Relaxed structures from a DFT study of these cases:
- a regular C-C bond with added O near the interface of SiO2 on the polar faces of 4H-SiC (model 4)
- a regular C-C bond near the interface of SiO2 on the polar faces of 4H-SiC (model 4)

They can include metastable forms and reference structures, such as a clean host or a free molecule. Learned potentials proposed many of the starting structures, and made any amorphous part.

A periodic cell (C92H8O63Si118), relaxed in r2SCAN:
281
Lattice="11.0972 0 0 -0.4268 11.089 0 -0.2095 -0.4619 25.8273" pbc="T T T"
C 8.874 4.134 0.645
C 10.203 9.223 0.555
C 1.632 0.404 0.71
C 9.724 1.135 0.719
C 6.701 1.93 0.688
C 0.749 3.341 0.712
C 7.165 9.969 0.689
C 4.169 10.68 0.742
C 3.756 2.589 0.827
C 5.91 4.728 0.808
C 2.932 5.549 0.779
C -0.057 6.291 0.764
C 8.032 7.045 0.79
C 5.059 7.75 0.829
C 2.171 8.575 0.766
Si 6.304 0.164 1.255
Si 0.338 1.62 1.344
Si 8.438 2.385 1.299
Si 10.581 4.582 1.343
Si 1.666 6.803 1.306
Si 9.755 7.532 1.311
Si 0.791 9.76 1.312
Si 8.908 10.47 1.257
Si 3.336 0.856 1.375
Si 2.466 3.832 1.355
Si 7.615 5.318 1.372
Si 4.631 6.02 1.362
Si 6.758 8.249 1.391
Si 5.432 3.07 1.514
Si 3.829 8.986 1.516
C 6.335 0.146 3.197
C 0.347 1.615 3.234
C 8.455 2.367 3.213
C 10.586 4.575 3.237
C 1.646 6.809 3.221
C 9.748 7.542 3.219
C 0.779 9.743 3.216
C 8.897 10.478 3.183
C 3.339 0.864 3.265
C 5.461 3.078 3.349
C 2.474 3.831 3.255
C 7.609 5.312 3.263
C 4.64 6.035 3.265
C 6.76 8.273 3.272
C 3.794 9.005 3.349
Si 9.733 1.121 3.842
Si -0.07 6.31 3.848
Si 1.626 0.38 3.866
Si 6.764 1.851 3.887
Si 3.743 2.592 3.91
Si 0.766 3.343 3.868
Si 8.886 4.08 3.875
Si 5.909 4.817 3.912
Si 2.915 5.561 3.864
Si 8.046 7.042 3.877
Si 5.069 7.761 3.917
Si 2.059 8.518 3.884
Si 10.167 9.257 3.851
Si 7.187 10.004 3.85
Si 4.214 10.746 3.896
C 9.73 1.123 5.744
C -0.08 6.306 5.742
C 10.163 9.264 5.745
C 1.626 0.386 5.755
C 6.76 1.86 5.778
C 3.755 2.599 5.785
C 0.763 3.342 5.753
C 8.883 4.077 5.764
C 5.906 4.821 5.787
C 2.909 5.566 5.751
C 8.035 7.041 5.765
C 5.055 7.777 5.789
C 2.052 8.526 5.765
C 7.182 10.008 5.752
C 4.205 10.748 5.778
Si 11.013 -0.101 6.384
Si 8.034 0.633 6.411
Si 5.051 1.376 6.418
Si 2.043 2.117 6.392
Si 10.157 2.845 6.396
Si 7.182 3.586 6.416
Si 4.188 4.332 6.39
Si 1.197 5.07 6.373
Si 9.312 5.804 6.388
Si 6.327 6.546 6.412
Si 3.337 7.291 6.391
Si 0.344 8.031 6.387
Si 8.457 8.771 6.387
Si 5.481 9.512 6.408
Si 2.49 10.253 6.394
C 11.014 -0.092 8.28
C 8.027 0.638 8.316
C 5.049 1.379 8.316
C 2.04 2.129 8.276
C 10.151 2.845 8.299
C 7.177 3.591 8.319
C 4.185 4.333 8.269
C 1.193 5.072 8.258
C 9.302 5.803 8.282
C 6.309 6.55 8.297
C 3.333 7.296 8.277
C 0.342 8.035 8.282
C 8.451 8.772 8.283
C 5.477 9.519 8.308
C 2.492 10.26 8.287
Si 1.632 0.407 8.895
Si 9.73 1.12 8.944
Si 3.751 2.614 8.893
Si 0.756 3.36 8.908
Si 8.887 4.082 8.943
Si 5.882 4.822 8.918
Si 2.903 5.562 8.875
Si -0.085 6.296 8.888
Si 8.016 7.039 8.898
Si 5.034 7.796 8.92
Si 2.059 8.532 8.898
Si 10.158 9.276 8.899
Si 7.186 10.004 8.944
Si 4.196 10.743 8.95
Si 6.751 1.872 8.964
C 2.898 5.559 10.738
C 1.642 0.422 10.764
C 3.739 2.619 10.758
C 0.742 3.372 10.799
C 5.862 4.819 10.804
C -0.085 6.298 10.761
C 8.006 7.032 10.767
C 5.026 7.81 10.812
C 2.058 8.536 10.776
C 10.164 9.279 10.779
C 7.19 10.004 10.847
C 9.727 1.114 10.853
C 6.75 1.877 10.885
C 8.884 4.085 10.854
C 4.2 10.749 10.864
Si 9.73 7.537 11.337
Si 3.345 0.922 11.441
Si 0.351 1.635 11.412
Si 5.409 3.093 11.449
Si 2.46 3.839 11.387
Si 7.567 5.305 11.425
Si 4.58 6.081 11.393
Si 1.63 6.794 11.352
Si 6.749 8.273 11.434
Si 0.787 9.789 11.37
Si 6.349 0.144 11.514
Si 8.471 2.361 11.518
Si 10.584 4.614 11.5
Si 3.735 9.027 11.496
Si 8.897 10.465 11.521
C 1.649 6.761 13.193
C 9.715 7.53 13.155
C 0.825 9.841 13.216
C 0.382 1.635 13.269
C 2.503 3.759 13.275
C 7.504 5.268 13.308
C 4.523 6.154 13.257
C 6.756 8.235 13.325
C 6.4 0.095 13.412
C 3.391 1.1 13.353
C 8.563 2.343 13.437
C 5.027 3.218 13.353
C 10.589 4.647 13.518
C 3.71 9.071 13.474
C 8.921 10.419 13.555
C 3.601 2.717 13.745
Si 8.068 7.008 13.826
Si 1.692 0.454 13.879
Si 5.705 4.911 13.895
Si 2.87 5.532 13.857
Si -0.032 6.513 13.947
Si 5.036 7.793 13.94
Si 1.879 8.477 13.945
Si 10.332 9.123 13.948
Si 4.634 -0.242 14.019
Si 9.862 1.094 14.012
Si 0.794 3.336 13.967
Si 8.816 4.123 14.052
Si 7.153 9.889 14.082
Si 7.073 1.626 14.237
O 5.849 2.648 14.374
H 3.609 2.729 14.839
C 0.358 8.042 15.168
O 8.41 6.974 15.437
O 1.585 0.506 15.535
O 5.585 5.011 15.524
O 2.78 5.465 15.487
O 10.146 1.163 15.638
O 0.872 3.062 15.612
O 5.287 7.588 15.562
O 8.535 4.352 15.676
O 6.78 9.788 15.709
O 4.303 10.713 15.663
O 7.466 1.533 15.81
Si 0.526 1.566 16.195
H 0.343 8.099 16.25
Si 8.4 5.758 16.515
Si 5.546 6.295 16.526
Si 5.479 10.154 16.65
Si 2.904 5.439 17.095
Si 6.93 1.681 17.32
O 6.987 6.087 17.306
O 9.729 5.743 17.432
O 5.736 2.764 17.473
O 4.234 6.318 17.487
O 1.422 5.935 17.561
O 6.314 0.245 17.674
O 3.373 4.022 17.741
O 0.579 1.501 17.788
O 4.891 9.118 17.78
Si -0.042 6.165 18.244
O 8.15 1.904 18.353
Si 4.639 3.345 18.519
O -0.289 7.747 18.542
O -0.533 10.377 19.132
Si 0.308 0.87 19.248
Si 4.625 9.558 19.334
O 3.901 2.216 19.373
O 3.983 -0.328 19.465
O 5.536 4.242 19.561
O -0.004 5.24 19.595
Si 0.026 8.933 19.6
O 1.625 8.991 19.758
O 10.22 1.738 19.947
Si 8.603 1.931 19.911
O 5.998 9.955 20.036
O 1.686 0.943 20.086
Si 3.301 0.956 20.145
O 2.233 6.448 20.243
O 4.061 8.312 20.219
O 8.023 3.362 20.459
Si 2.549 7.995 20.635
O 8.001 0.742 20.84
Si 6.51 3.875 20.82
Si 1.06 5.447 20.781
O 8.295 9.267 20.948
O -0.494 8.451 21.061
Si 7.096 10.318 21.121
O 1.794 4.143 21.412
O 5.85 2.606 21.565
O 3.708 1.1 21.717
O 8.584 6.736 21.714
O 6.55 5.147 21.819
Si 9.187 8.235 21.791
O 0.389 6.166 22.068
O 2.153 8.198 22.212
Si 4.615 2.181 22.491
O 6.567 10.048 22.627
Si 7.482 6.1 22.726
O 3.826 3.534 22.905
Si 2.463 4.362 22.894
Si 1.398 7.016 23.047
O 2.621 5.941 23.309
O 6.622 7.362 23.362
O 9.209 8.534 23.399
Si 6.24 8.924 23.745
O 5.218 1.56 23.87
O 8.215 5.177 23.879
O 4.633 9.036 23.957
O 2.964 -0.323 24.143
O 0.945 1.424 24.11
O 7.663 2.553 24.056
O 10.132 3.305 24.091
O 1.524 3.888 24.095
O -0.011 10.047 24.071
O 0.346 7.46 24.198
Si 10.381 8.671 24.52
Si 8.651 3.747 24.578
Si 1.46 0.01 24.68
Si 0.47 2.854 24.693
Si 6.273 2.29 24.861
Si 3.46 9.643 24.877
O 7.04 9.432 25.064
O 5.737 3.849 25.216
O 2.448 8.346 25.205
H 9.521 0.684 25.446
H 2.759 5.097 25.516
H -0.273 5.811 25.497
H 7.779 6.586 25.527
H 3.612 2.14 25.56
H 4.792 7.295 25.564

A periodic cell (C92H8O63Si118, charge +2), relaxed in r2SCAN:
281
Lattice="11.0972 0 0 -0.4268 11.089 0 -0.2095 -0.4619 25.8273" pbc="T T T"
C 8.879 4.127 0.644
C 10.209 9.219 0.556
C 1.639 0.399 0.712
C 9.734 1.129 0.72
C 6.708 1.922 0.69
C 0.756 3.334 0.714
C 7.17 9.969 0.68
C 4.175 10.672 0.744
C 3.764 2.58 0.833
C 5.916 4.72 0.811
C 2.942 5.539 0.781
C -0.047 6.284 0.765
C 8.042 7.036 0.79
C 5.066 7.742 0.827
C 2.177 8.567 0.767
Si 6.31 0.158 1.25
Si 0.347 1.613 1.342
Si 8.446 2.378 1.292
Si 10.589 4.573 1.337
Si 1.676 6.794 1.301
Si 9.766 7.526 1.304
Si 0.799 9.754 1.307
Si 8.915 10.464 1.25
Si 3.343 0.847 1.373
Si 2.474 3.822 1.352
Si 7.623 5.309 1.367
Si 4.641 6.012 1.358
Si 6.767 8.244 1.375
Si 5.441 3.061 1.514
Si 3.837 8.978 1.511
C 6.347 0.135 3.199
C 0.362 1.605 3.239
C 8.468 2.355 3.215
C 10.602 4.563 3.24
C 1.662 6.797 3.224
C 9.763 7.531 3.219
C 0.794 9.734 3.219
C 8.91 10.468 3.183
C 3.352 0.854 3.271
C 2.489 3.819 3.26
C 7.622 5.3 3.265
C 4.654 6.024 3.267
C 6.775 8.263 3.265
C 5.474 3.066 3.354
C 3.808 8.994 3.351
Si 9.748 1.11 3.833
Si -0.054 6.298 3.839
Si 10.182 9.247 3.841
Si 7.201 9.993 3.838
Si 1.641 0.371 3.863
Si 6.777 1.838 3.879
Si 3.757 2.58 3.907
Si 0.783 3.33 3.865
Si 8.902 4.067 3.865
Si 5.923 4.804 3.904
Si 2.931 5.548 3.859
Si 8.061 7.032 3.863
Si 5.085 7.75 3.905
Si 2.074 8.507 3.876
Si 4.228 10.735 3.889
C 9.752 1.11 5.747
C -0.058 6.291 5.743
C 10.183 9.252 5.746
C 7.199 9.993 5.749
C 1.647 0.376 5.766
C 6.777 1.843 5.783
C 3.776 2.584 5.796
C 0.789 3.325 5.765
C 8.906 4.062 5.765
C 5.924 4.805 5.792
C 2.931 5.548 5.761
C 8.055 7.027 5.761
C 5.074 7.763 5.789
C 2.071 8.511 5.768
C 4.222 10.734 5.785
Si 11.036 -0.114 6.377
Si 8.056 0.616 6.394
Si 5.068 1.36 6.414
Si 2.071 2.102 6.401
Si 10.182 2.83 6.387
Si 7.206 3.569 6.398
Si 4.21 4.312 6.389
Si 1.217 5.055 6.367
Si 9.333 5.791 6.372
Si 6.349 6.532 6.396
Si 3.357 7.275 6.38
Si 0.362 8.017 6.374
Si 8.476 8.758 6.371
Si 5.5 9.496 6.397
Si 2.507 10.237 6.388
C -0.053 -0.106 8.286
C 8.057 0.617 8.308
C 5.072 1.356 8.337
C 2.082 2.114 8.318
C 10.185 2.829 8.308
C 7.209 3.568 8.309
C 4.215 4.307 8.295
C 1.218 5.055 8.266
C 9.327 5.789 8.276
C 6.338 6.531 8.292
C 3.357 7.276 8.278
C 0.361 8.018 8.28
C 8.473 8.759 8.276
C 5.497 9.496 8.312
C 2.51 10.24 8.293
Si 1.659 0.385 8.904
Si 9.759 1.102 8.929
Si 6.787 1.846 8.927
Si 3.796 2.59 8.929
Si 0.789 3.345 8.908
Si 8.918 4.07 8.918
Si 5.924 4.803 8.888
Si 2.927 5.546 8.858
Si -0.063 6.283 8.874
Si 8.045 7.028 8.875
Si 5.06 7.769 8.903
Si 2.076 8.51 8.882
Si 10.178 9.261 8.883
Si 7.207 9.986 8.926
Si 4.21 10.712 8.941
C 2.928 5.543 10.743
C 1.67 0.401 10.794
C 9.757 1.098 10.847
C 0.786 3.352 10.835
C 8.919 4.073 10.838
C 5.923 4.8 10.797
C -0.062 6.283 10.761
C 8.037 7.03 10.753
C 5.057 7.763 10.809
C 2.074 8.508 10.771
C 10.179 9.267 10.77
C 7.205 9.989 10.843
C 6.793 1.845 10.855
C 3.815 2.597 10.913
C 4.209 10.703 10.869
Si 1.645 6.778 11.343
Si 9.753 7.53 11.326
Si 0.369 1.608 11.426
Si 5.55 3.09 11.395
Si 2.499 3.85 11.361
Si 7.631 5.318 11.4
Si 4.622 6.032 11.366
Si 6.774 8.259 11.422
Si 0.796 9.756 11.361
Si 6.349 0.115 11.478
Si 3.365 0.849 11.492
Si 8.511 2.35 11.48
Si 10.608 4.605 11.488
Si 3.757 8.956 11.473
Si 8.911 10.451 11.508
C 9.733 7.52 13.147
O 5.854 3.174 13.217
C 4.597 5.95 13.241
C 1.652 6.743 13.191
C 0.786 9.76 13.205
C 0.357 1.61 13.291
C 2.343 3.877 13.327
C 7.591 5.329 13.289
C 6.77 8.25 13.32
C 6.325 0.152 13.392
C 3.339 0.711 13.444
C 8.522 2.358 13.411
C 10.566 4.649 13.499
C 3.74 8.869 13.451
C 8.908 10.413 13.547
Si 8.108 7.044 13.841
Si 1.575 0.319 13.921
C 3.136 2.974 13.904
Si 5.916 4.833 13.862
Si 2.891 5.617 13.898
Si 5.107 7.651 13.925
Si 9.788 1.088 14.015
Si 6.866 1.836 14.002
Si 0.65 3.318 14.016
Si 8.841 4.138 14.023
Si -0.036 6.499 13.955
Si 1.863 8.435 13.958
Si 10.312 9.089 13.957
Si 4.214 10.58 13.996
Si 7.138 9.937 14.077
C 3.642 1.898 14.37
C 0.349 8.014 15.18
H 4.129 1.789 15.333
O 5.647 4.795 15.462
O 2.799 5.463 15.505
O 8.43 6.97 15.451
O 5.391 7.4 15.524
O 1.408 0.417 15.556
O 6.837 2.017 15.601
O 0.768 3.034 15.635
O 8.588 4.335 15.64
O 4.245 10.549 15.627
O 9.997 1.197 15.652
O 6.766 9.838 15.695
Si 0.401 1.532 16.224
H 0.336 8.06 16.262
Si 8.46 5.724 16.504
Si 5.599 6.103 16.495
Si 5.46 10.17 16.649
Si 2.858 5.485 17.139
Si 6.684 1.884 17.236
O 7.023 5.929 17.275
O 9.783 5.718 17.399
O 6.237 0.376 17.522
O 1.416 6.108 17.522
O 4.303 6.2 17.455
O 5.45 2.866 17.551
O 0.538 1.473 17.796
O 4.89 9.163 17.786
O 3.132 4.08 17.884
O 7.982 2.066 18.187
Si -0.043 6.208 18.262
O -0.382 7.763 18.568
Si 4.412 3.421 18.667
O 10.47 10.38 19.138
Si 0.208 0.869 19.264
Si 4.569 9.593 19.344
O 3.927 -0.284 19.461
O 3.708 2.256 19.474
O 0.03 5.228 19.56
Si -0.039 8.951 19.622
O 5.345 4.309 19.664
O 1.566 8.999 19.74
O 10.079 1.783 19.813
Si 8.461 1.991 19.772
O 5.957 9.973 20.008
O 1.563 0.915 20.145
Si 3.185 0.942 20.211
O 2.219 6.461 20.219
O 4.007 8.337 20.194
O 7.882 3.402 20.36
Si 2.499 8.012 20.625
O 7.899 0.78 20.697
Si 1.066 5.444 20.775
Si 6.402 3.9 20.852
O 8.27 9.317 20.948
O 10.568 8.475 21.088
Si 7.055 10.356 21.091
O 1.804 4.147 21.408
O 5.78 2.597 21.572
O 8.542 6.766 21.708
O 3.642 1.067 21.766
Si 9.141 8.267 21.803
O 6.511 5.153 21.861
O 0.377 6.169 22.045
O 2.118 8.211 22.199
Si 4.565 2.155 22.523
O 6.54 10.088 22.605
Si 7.465 6.116 22.74
Si 2.443 4.371 22.906
O 3.783 3.506 22.952
Si 1.377 7.02 23.036
O 2.61 5.955 23.294
O 6.618 7.388 23.372
O 9.18 8.558 23.41
Si 6.236 8.956 23.734
O 5.207 1.54 23.884
O 8.216 5.182 23.877
O 4.63 9.044 23.949
O 7.651 2.555 24.047
O 2.962 -0.332 24.146
O 0.978 1.438 24.11
O 10.118 3.276 24.092
O 1.476 3.933 24.097
O -0.025 10.062 24.075
O 0.326 7.467 24.185
Si 10.369 8.683 24.515
Si 8.644 3.744 24.57
Si 1.462 0.012 24.678
Si 0.465 2.855 24.691
Si 6.269 2.281 24.859
Si 3.458 9.637 24.875
O 7.034 9.473 25.053
O 5.735 3.84 25.221
O 2.448 8.338 25.206
H 9.532 0.679 25.447
H 2.768 5.086 25.517
H -0.26 5.804 25.497
H 7.795 6.573 25.525
H 3.621 2.13 25.566
H 4.795 7.287 25.561

A periodic cell (C92H8O63Si118, charge +2), relaxed in r2SCAN:
281
Lattice="11.0972 0 0 -0.4268 11.089 0 -0.2095 -0.4619 25.8273" pbc="T T T"
C 8.881 4.124 0.644
C 10.208 9.218 0.558
C 1.641 0.396 0.712
C 9.735 1.126 0.72
C 6.709 1.92 0.689
C 0.758 3.331 0.714
C 7.171 9.968 0.678
C 4.175 10.669 0.743
C 3.765 2.577 0.833
C 5.918 4.718 0.812
C 2.943 5.535 0.782
C -0.046 6.281 0.764
C 8.043 7.033 0.79
C 5.066 7.738 0.826
C 2.177 8.563 0.766
Si 6.311 0.155 1.249
Si 0.348 1.61 1.341
Si 8.447 2.375 1.291
Si 10.59 4.57 1.338
Si 1.677 6.79 1.301
Si 9.767 7.523 1.304
Si 0.8 9.751 1.307
Si 8.916 10.462 1.25
Si 3.345 0.844 1.372
Si 2.475 3.819 1.352
Si 7.625 5.306 1.368
Si 4.642 6.008 1.358
Si 6.767 8.241 1.372
Si 5.442 3.058 1.514
Si 3.838 8.974 1.509
C 6.349 0.131 3.197
C 0.363 1.601 3.238
C 8.47 2.351 3.214
C 10.603 4.558 3.24
C 1.663 6.791 3.224
C 9.765 7.526 3.219
C 0.796 9.729 3.219
C 8.911 10.464 3.183
C 3.354 0.849 3.27
C 2.49 3.814 3.261
C 7.624 5.295 3.266
C 4.656 6.019 3.268
C 6.776 8.259 3.264
C 3.81 8.989 3.35
C 5.476 3.061 3.354
Si 9.75 1.106 3.832
Si -0.052 6.292 3.84
Si 10.184 9.241 3.84
Si 7.203 9.988 3.836
Si 1.642 0.366 3.861
Si 6.779 1.834 3.878
Si 3.759 2.575 3.907
Si 0.784 3.325 3.866
Si 8.904 4.063 3.866
Si 5.924 4.799 3.905
Si 2.933 5.543 3.86
Si 8.062 7.026 3.862
Si 5.086 7.744 3.905
Si 2.076 8.5 3.875
Si 4.23 10.73 3.887
C 9.754 1.105 5.746
C -0.055 6.284 5.744
C 10.185 9.245 5.744
C 7.202 9.986 5.747
C 1.649 0.37 5.765
C 6.78 1.838 5.782
C 3.778 2.579 5.796
C 0.791 3.32 5.766
C 8.909 4.056 5.765
C 5.925 4.798 5.793
C 2.933 5.541 5.762
C 8.057 7.021 5.761
C 5.075 7.754 5.788
C 2.074 8.503 5.768
C 4.225 10.727 5.783
Si 8.058 0.61 6.392
Si 5.071 1.355 6.411
Si 2.073 2.097 6.401
Si 10.186 2.825 6.39
Si 7.209 3.564 6.398
Si 4.211 4.306 6.393
Si 1.221 5.048 6.372
Si 9.336 5.784 6.373
Si 6.351 6.524 6.396
Si 3.359 7.265 6.384
Si 0.365 8.009 6.374
Si 8.478 8.751 6.369
Si 5.503 9.487 6.391
Si 2.509 10.229 6.382
Si 10.61 10.968 6.373
C -0.054 -0.115 8.281
C 8.059 0.61 8.306
C 5.074 1.35 8.333
C 2.085 2.106 8.318
C 10.191 2.823 8.31
C 7.212 3.563 8.31
C 4.218 4.3 8.299
C 1.222 5.045 8.271
C 9.33 5.782 8.277
C 6.34 6.522 8.292
C 3.358 7.261 8.285
C 0.364 8.01 8.279
C 8.475 8.751 8.273
C 5.504 9.483 8.303
C 2.513 10.229 8.286
Si 1.658 0.376 8.886
Si 9.761 1.097 8.928
Si 6.791 1.842 8.923
Si 3.797 2.588 8.929
Si 0.796 3.339 8.924
Si 8.922 4.063 8.92
Si 5.925 4.795 8.893
Si 2.927 5.529 8.883
Si -0.059 6.274 8.876
Si 8.046 7.02 8.875
Si 5.062 7.758 8.904
Si 2.079 8.499 8.88
Si 10.179 9.251 8.879
Si 7.211 9.978 8.921
Si 4.22 10.699 8.915
C 1.665 0.385 10.783
C 9.76 1.09 10.847
C 0.798 3.343 10.843
C 8.924 4.068 10.839
C 5.923 4.792 10.803
C 2.929 5.512 10.768
C -0.059 6.275 10.761
C 8.037 7.023 10.752
C 5.059 7.752 10.81
C 2.078 8.498 10.77
C 10.177 9.257 10.766
C 7.208 9.982 10.839
C 4.227 10.68 10.842
C 6.8 1.841 10.852
C 3.821 2.576 10.914
Si 1.651 6.762 11.348
Si 9.755 7.519 11.324
Si 3.378 0.817 11.378
Si 0.371 1.609 11.424
Si 5.553 3.082 11.397
Si 7.634 5.311 11.403
Si 4.618 6.022 11.38
Si 6.775 8.253 11.422
Si 0.792 9.738 11.355
Si 6.359 0.113 11.463
Si 8.518 2.347 11.479
Si 2.503 3.814 11.474
Si 10.619 4.595 11.491
Si 3.76 8.943 11.466
Si 8.913 10.446 11.505
C 9.729 7.513 13.143
O 5.856 3.176 13.223
C 1.651 6.76 13.191
C 0.765 9.746 13.199
C 0.359 1.613 13.288
C 7.598 5.327 13.292
C 4.6 5.968 13.255
C 6.77 8.257 13.321
C 6.32 0.168 13.377
C 3.29 0.666 13.361
C 8.525 2.361 13.412
C 2.412 3.885 13.413
C 10.588 4.642 13.497
C 3.737 8.889 13.452
C 8.904 10.417 13.546
Si 8.107 7.044 13.839
Si 1.512 0.295 13.915
C 3.453 1.87 13.915
Si 5.919 4.851 13.871
Si 2.876 5.612 13.907
Si -0.031 6.495 13.948
Si 5.109 7.658 13.933
Si 9.788 1.095 14.014
Si 6.865 1.855 13.997
Si 0.717 3.332 14.014
Si 8.861 4.142 14.026
Si 1.853 8.436 13.96
Si 10.297 9.077 13.959
Si 4.242 10.584 13.992
Si 7.135 9.944 14.074
C 3.308 3.059 14.349
C 0.338 8.015 15.182
H 3.671 3.425 15.301
O 8.432 6.98 15.449
O 1.421 0.427 15.546
O 5.673 4.829 15.477
O 2.821 5.585 15.533
O 5.399 7.428 15.535
O 6.816 2.032 15.594
O 0.757 3.038 15.642
O 8.602 4.345 15.643
O 4.223 10.607 15.614
O 10.003 1.186 15.651
O 6.737 9.868 15.688
Si 0.403 1.54 16.222
H 0.325 8.057 16.263
Si 8.477 5.736 16.505
Si 5.621 6.137 16.512
Si 5.432 10.207 16.644
Si 6.666 1.911 17.23
Si 2.878 5.561 17.162
O 7.048 5.953 17.288
O 9.809 5.735 17.388
O 6.212 0.406 17.523
O 4.339 6.24 17.493
O 5.448 2.907 17.553
O 1.435 6.175 17.556
O 0.545 1.464 17.792
O 4.856 9.198 17.775
O 3.139 4.131 17.871
O 7.971 2.079 18.178
Si -0.037 6.235 18.273
O -0.407 7.78 18.591
Si 4.403 3.454 18.666
O 10.46 10.395 19.154
Si 0.201 0.883 19.265
Si 4.555 9.621 19.34
O 3.915 -0.256 19.465
O 3.686 2.285 19.459
O 0.04 5.242 19.561
Si -0.048 8.968 19.64
O 5.334 4.33 19.676
O 1.558 9.009 19.746
O 10.071 1.805 19.798
Si 8.453 2.002 19.762
O 5.951 9.992 19.993
O 1.552 0.938 20.151
Si 3.173 0.973 20.208
O 2.232 6.473 20.232
O 4.001 8.364 20.194
O 7.873 3.41 20.353
Si 2.498 8.027 20.631
O 7.903 0.785 20.69
Si 1.074 5.456 20.778
Si 6.398 3.912 20.853
O 8.256 9.312 20.943
O 10.567 8.501 21.11
Si 7.05 10.362 21.083
O 1.809 4.158 21.412
O 5.777 2.607 21.57
O 8.55 6.77 21.716
O 3.63 1.097 21.763
Si 9.135 8.277 21.81
O 6.514 5.16 21.865
O 0.379 6.182 22.044
O 2.118 8.224 22.206
Si 4.563 2.172 22.525
O 6.532 10.092 22.597
Si 7.469 6.12 22.744
Si 2.445 4.383 22.912
O 3.789 3.526 22.961
Si 1.375 7.032 23.041
O 2.606 5.966 23.303
O 6.621 7.393 23.374
O 9.169 8.571 23.416
Si 6.236 8.961 23.731
O 5.205 1.546 23.882
O 8.219 5.183 23.88
O 4.629 9.042 23.948
O 7.652 2.554 24.046
O 2.962 -0.334 24.144
O 0.985 1.441 24.11
O 10.119 3.274 24.092
O 1.474 3.938 24.098
O -0.029 10.068 24.077
O 0.318 7.474 24.185
Si 10.363 8.689 24.517
Si 8.646 3.743 24.571
Si 1.464 0.013 24.678
Si 0.467 2.856 24.691
Si 6.27 2.281 24.858
Si 3.458 9.634 24.874
O 7.031 9.481 25.05
O 5.738 3.839 25.222
O 2.447 8.335 25.204
H 9.534 0.676 25.446
H 2.771 5.082 25.518
H -0.259 5.801 25.496
H 7.797 6.568 25.526
H 3.622 2.126 25.566
H 4.795 7.282 25.56
